Relaxed structures: P-4m2 HgCdTe2(001) [zincblende (100)] on Fm-3m CaS(100)

4 cells of HgCdTe2(001) on 5 of CaS(100), with [010] along [01-3]; the film is strained by −2.5% and −2.5% in the plane and +3.6% along its normal. The learned potential PET-MAD placed the film on the substrate, for up to three pairs of terminations. DFT then relaxed up to 6 Å on each side of the interface, with the rest of the substrate held and the rest of the film rigid, and the same atoms of each slab alone.

The interface (35 Ca, 16 Cd, 16 Hg, 35 S and 32 Te atoms), relaxed in r2SCAN+rVV10:
134
Lattice="4.0193 8.0386 0 -8.0386 4.0193 0 0 0 57.6" pbc="T T F"
S -2.006 2.008 6.591
S -6.026 6.027 6.591
S -2.006 6.027 6.591
S 2.013 6.027 6.591
S -2.006 10.046 6.591
Ca -4.016 4.017 6.672
Ca 0.003 4.017 6.672
Ca -4.016 8.036 6.672
Ca 0.003 8.036 6.672
Ca -4.016 12.055 6.672
Ca -2.007 2.009 9.431
Ca -6.027 6.028 9.431
Ca -2.007 6.028 9.431
Ca 2.012 6.028 9.431
Ca -2.007 10.047 9.431
S 0 -0.001 9.465
S -4.019 4.019 9.465
S 0 4.019 9.465
S -4.019 8.038 9.465
S 0 8.038 9.465
Ca 0 0 12.288
S -2.01 2.01 12.288
Ca -4.019 4.019 12.288
Ca 0 4.019 12.288
S -6.029 6.029 12.288
S -2.01 6.029 12.288
S 2.01 6.029 12.288
Ca -4.019 8.039 12.288
Ca 0 8.039 12.288
S -2.01 10.048 12.288
S 0 0 15.13
Ca -2.01 2.01 15.13
S -4.019 4.019 15.13
S 0 4.019 15.13
Ca -6.029 6.029 15.13
Ca -2.01 6.029 15.13
Ca 2.01 6.029 15.13
S -4.019 8.039 15.13
S 0 8.039 15.13
Ca -2.01 10.048 15.13
Ca 0 0 17.972
S -2.01 2.01 17.972
Ca -4.019 4.019 17.972
Ca 0 4.019 17.972
S -6.029 6.029 17.972
S -2.01 6.029 17.972
S 2.01 6.029 17.972
Ca -4.019 8.039 17.972
Ca 0 8.039 17.972
S -2.01 10.048 17.972
Ca -2.001 2.015 20.811
S -4.021 4.007 20.793
S -0.004 4.031 20.804
Ca -6.048 6.028 20.791
Ca -2.006 6.036 20.809
Ca 2.013 6.036 20.834
S -4.028 8.037 20.781
S 0.02 8.044 20.84
S 4.011 8.034 20.819
Ca -2.009 10.03 20.824
Ca -4.077 4.056 23.556
Ca 0.023 4.081 23.617
S -6.081 6.02 23.566
S -2.049 6.024 23.602
Ca -4.043 7.983 23.557
Ca -3.972 12.021 23.644
S -1.989 2.062 23.698
S 2.054 6.031 23.707
Ca -0.009 8.004 23.698
S -1.997 9.994 23.655
Hg -1.906 2.667 26.411
Hg -3.804 9.273 26.804
Te -0.666 5.007 26.968
Te -4.833 6.821 26.994
Te -6.768 3.654 27.102
Te 0.727 8.495 27.128
Cd -2.724 5.974 28.712
Cd 1.208 3.89 28.75
Cd 3.008 8.043 28.816
Cd -0.925 10.124 28.777
Te -3.843 4.041 30.449
Te -1.882 8.04 30.448
Te 0.106 1.973 30.481
Te 2.134 5.943 30.46
Hg -1.878 2.987 32.153
Hg -5.897 4.997 32.153
Hg 0.131 7.007 32.153
Hg -3.888 9.016 32.153
Te -0.873 4.997 33.859
Te -4.893 7.007 33.859
Te 1.136 9.016 33.859
Te -2.883 11.026 33.859
Cd 1.136 3.992 35.55
Cd -2.883 6.002 35.55
Cd 3.146 8.011 35.55
Cd -0.873 10.021 35.55
Te 0.131 1.983 37.24
Te -3.888 3.992 37.24
Te 2.141 6.002 37.24
Te -1.878 8.011 37.24
Hg -1.878 2.987 38.946
Hg -5.897 4.997 38.946
Hg 0.131 7.007 38.946
Hg -3.888 9.016 38.946
Te -0.873 4.997 40.652
Te -4.893 7.007 40.652
Te 1.136 9.016 40.652
Te -2.883 11.026 40.652
Cd 1.136 3.992 42.342
Cd -2.883 6.002 42.342
Cd 3.146 8.011 42.342
Cd -0.873 10.021 42.342
Te 0.131 1.983 44.033
Te -3.888 3.992 44.033
Te 2.141 6.002 44.033
Te -1.878 8.011 44.033
Hg -1.878 2.987 45.739
Hg -5.897 4.997 45.739
Hg 0.131 7.007 45.739
Hg -3.888 9.016 45.739
Te -0.869 5.01 47.442
Te -4.9 6.996 47.44
Te 1.129 9.006 47.44
Te -2.878 11.039 47.442
Cd 1.138 4.001 49.136
Cd -2.884 6.006 49.134
Cd 3.145 8.016 49.134
Cd -0.871 10.03 49.136
Te -0.218 2.162 50.877
Te -3.551 3.827 50.886
Te 2.478 5.837 50.886
Te -2.228 8.191 50.877
Hg -5.91 4.992 51.009
Hg 0.119 7.002 51.009

The strained slab of P-4m2 HgCdTe2(001) [zincblende (100)] alone (16 Cd, 16 Hg and 32 Te atoms), relaxed in r2SCAN+rVV10:
64
Lattice="4.0193 8.0386 0 -8.0386 4.0193 0 0 0 38.4" pbc="T T F"
Hg -1.876 2.988 7.141
Hg -3.886 9.016 7.142
Te -0.694 5.355 7.274
Te -5.072 6.65 7.273
Te 0.959 8.66 7.272
Te -2.702 11.382 7.273
Cd 1.135 3.991 9.014
Cd -2.885 5.999 9.011
Cd 3.147 8.01 9.011
Cd -0.874 10.017 9.013
Te 0.116 1.988 10.715
Te -3.871 3.98 10.715
Te 2.159 5.992 10.715
Te -1.894 8.015 10.715
Hg -1.877 2.984 12.407
Hg -5.896 4.994 12.407
Hg 0.133 7.003 12.407
Hg -3.886 9.013 12.407
Te -0.872 4.994 14.113
Te -4.891 7.003 14.113
Te 1.138 9.013 14.113
Te -2.881 11.023 14.113
Cd 1.138 3.989 15.804
Cd -2.881 5.999 15.804
Cd 3.148 8.008 15.804
Cd -0.872 10.018 15.804
Te 0.133 1.979 17.495
Te -3.886 3.989 17.495
Te 2.143 5.999 17.495
Te -1.877 8.008 17.495
Hg -1.877 2.984 19.2
Hg -5.896 4.994 19.2
Hg 0.133 7.003 19.2
Hg -3.886 9.013 19.2
Te -0.872 4.994 20.906
Te -4.891 7.003 20.906
Te 1.138 9.013 20.906
Te -2.881 11.023 20.906
Cd 1.138 3.989 22.597
Cd -2.881 5.999 22.597
Cd 3.148 8.008 22.597
Cd -0.872 10.018 22.597
Te 0.133 1.979 24.288
Te -3.886 3.989 24.288
Te 2.143 5.999 24.288
Te -1.877 8.008 24.288
Hg -1.877 2.984 25.993
Hg -5.896 4.994 25.993
Hg 0.133 7.003 25.993
Hg -3.886 9.013 25.993
Te -0.867 5.007 27.696
Te -4.899 6.993 27.694
Te 1.13 9.003 27.694
Te -2.877 11.036 27.696
Cd 1.14 3.997 29.39
Cd -2.882 6.003 29.389
Cd 3.146 8.012 29.389
Cd -0.87 10.026 29.39
Te -0.216 2.159 31.131
Te -3.55 3.824 31.14
Te 2.479 5.833 31.14
Te -2.226 8.188 31.131
Hg -5.908 4.989 31.263
Hg 0.121 6.998 31.263
